Relaxed crystal structures

C2NS5Cl (P1), relaxed in r2SCAN+D4:
{"group": "P1", "cell": {"a": 8.538, "b": 6.008, "c": 3.948, "alpha": 68.45, "beta": 74.15, "gamma": 95.7}, "sites": [["C", "1a", 0.0092, 0.1131, 0], ["C", "1a", 0.9754, 0.8538, 0.1037], ["N", "1a", 0.1521, 0.2272, -0.0279], ["S", "1a", 0.1385, 0.7252, 0.1453], ["S", "1a", 0.2994, 0.084, 0.0275], ["S", "1a", 0.8544, 0.2685, -0.1231], ["S", "1a", 0.6568, 0.9741, 0.26], ["S", "1a", 0.7806, 0.7064, 0.1663], ["Cl", "1a", 0.47, 0.4629, -0.0131]]}

C3HS5Cl (P1), relaxed in r2SCAN+D4:
{"group": "P1", "cell": {"a": 8.665, "b": 6.19, "c": 4.01, "alpha": 68.77, "beta": 71.68, "gamma": 95.86}, "sites": [["C", "1a", 0.009, 0.107, 0], ["C", "1a", 0.9786, 0.8583, 0.1098], ["C", "1a", 0.1597, 0.2198, 0.9724], ["H", "1a", 0.1967, 0.4086, 0.8939], ["S", "1a", 0.1386, 0.7363, 0.1724], ["S", "1a", 0.3056, 0.0677, 0.0559], ["S", "1a", 0.8539, 0.2469, 0.8817], ["S", "1a", 0.6592, 0.9513, 0.2822], ["S", "1a", 0.7889, 0.703, 0.1648], ["Cl", "1a", 0.4711, 0.4459, 1.0178]]}

C3N2S6 (P1), relaxed in r2SCAN+D4:
{"group": "P1", "cell": {"a": 9.924, "b": 6.296, "c": 3.882, "alpha": 76.45, "beta": 61.75, "gamma": 91.05}, "sites": [["C", "1a", 0.0075, 0.1107, 0], ["C", "1a", 0.9669, 0.8741, 0.1172], ["C", "1a", 0.4672, 0.4662, -0.0282], ["N", "1a", 0.1467, 0.1922, 0.9029], ["N", "1a", 0.4832, 0.3031, 0.8692], ["S", "1a", 0.112, 0.7326, 0.0981], ["S", "1a", 0.2665, 0.0228, -0.0964], ["S", "1a", 0.8689, 0.2692, 0.9648], ["S", "1a", 0.6756, 0.0276, 0.4403], ["S", "1a", 0.7846, 0.76, 0.2601], ["S", "1a", 0.4509, 0.6946, 0.1105]]}

C2NS4 (P1), no spin, relaxed in r2SCAN+D4:
{"group": "P1", "cell": {"a": 14.952, "b": 6.096, "c": 3.93, "alpha": 69.44, "beta": 73.01, "gamma": 93.58}, "sites": [["C", "1a", 0.0054, 0.1116, 0], ["C", "1a", 0.9844, 0.8543, 0.134], ["C", "1a", 0.3149, 0.4569, -0.03], ["C", "1a", 0.6091, 0.2754, 0.0624], ["N", "1a", 0.0839, 0.2317, 0.9635], ["N", "1a", 0.2386, 0.3965, 0.9523], ["S", "1a", 0.0695, 0.704, 0.2093], ["S", "1a", 0.1755, 0.1228, 0.0393], ["S", "1a", 0.9186, 0.2698, 0.8474], ["S", "1a", 0.8038, 0.004, 0.2387], ["S", "1a", 0.8722, 0.7243, 0.1873], ["S", "1a", 0.4128, 0.5542, -0.0169], ["S", "1a", 0.5559, 0.0396, 0.0939], ["S", "1a", 0.6614, 0.5128, 0.0364]]}

C4OS5 (P21), relaxed in r2SCAN+D4:
{"group": "P2_1", "cell": {"a": 5.807, "b": 6.417, "c": 10.584, "beta": 108.64}, "sites": [["C", "2a", 0.0878, 0.007, 0.2077], ["C", "2a", 0.9349, 0.9956, 0.2819], ["C", "2a", 0.2195, 0.6784, 0.353], ["C", "2a", 0.7978, 0.3238, 0.1338], ["S", "2a", 0.0517, 0.2121, 0.0977], ["S", "2a", 0.9753, 0.7869, 0.39], ["S", "2a", 0.3013, 0.811, 0.2313], ["S", "2a", 0.7191, 0.1886, 0.2616], ["S", "2a", 0.3664, 0.4716, 0.4306], ["O", "2a", 0.6911, 0.4758, 0.0777]]}

C3HS5Cl (P1), relaxed in r2SCAN:
{"group": "P1", "cell": {"a": 8.763, "b": 6.342, "c": 4.149, "alpha": 67.73, "beta": 72.51, "gamma": 96.22}, "sites": [["C", "1a", 0.009, 0.107, 0], ["C", "1a", 0.9803, 0.863, 0.1032], ["C", "1a", 0.1575, 0.22, 0.9744], ["H", "1a", 0.1915, 0.4052, 0.903], ["S", "1a", 0.1392, 0.7452, 0.1613], ["S", "1a", 0.305, 0.0754, 0.0483], ["S", "1a", 0.8552, 0.2435, 0.8826], ["S", "1a", 0.664, 0.9483, 0.2658], ["S", "1a", 0.7931, 0.7088, 0.1541], ["Cl", "1a", 0.4718, 0.4397, -0.0017]]}

C3HS5Br (P1), relaxed in r2SCAN+D4:
{"group": "P1", "cell": {"a": 8.803, "b": 6.202, "c": 4.048, "alpha": 68.3, "beta": 72.14, "gamma": 94.31}, "sites": [["C", "1a", 0.009, 0.107, 0], ["C", "1a", 0.9796, 0.8595, 0.1097], ["C", "1a", 0.1557, 0.2129, 0.9795], ["H", "1a", 0.1912, 0.4003, 0.9018], ["S", "1a", 0.1355, 0.7294, 0.1813], ["S", "1a", 0.2987, 0.0539, 0.0676], ["S", "1a", 0.8591, 0.2549, 0.8685], ["S", "1a", 0.6672, 0.9683, 0.2504], ["S", "1a", 0.796, 0.7127, 0.1526], ["Br", "1a", 0.4749, 0.4504, 0.0199]]}
